Relaxed structures from a DFT study of the gas-phase ligand exchange CuI + BH3 → CuH + BH2I

They can include metastable forms and fragments. Learned potentials proposed many of the starting structures.

A free molecule (1 B, 2 H and 1 I atoms, singlet), relaxed in ωB97X-D3(BJ):
4
pbc="F F F"
B 0.046 -0.234 0.053
H 0.092 -0.549 1.2
H 0.207 -0.992 -0.851
I -0.344 1.775 -0.402

An intermediate (1 B, 1 Cu, 3 H and 1 I atoms, singlet), relaxed in ωB97X-D3(BJ):
6
pbc="F F F"
Cu 0.427 0.863 -1.397
I 1.207 -1.403 -0.992
B -0.267 -0.027 0.478
H 0.401 0.081 1.462
H -1.275 -0.666 0.48
H -0.492 1.151 -0.031
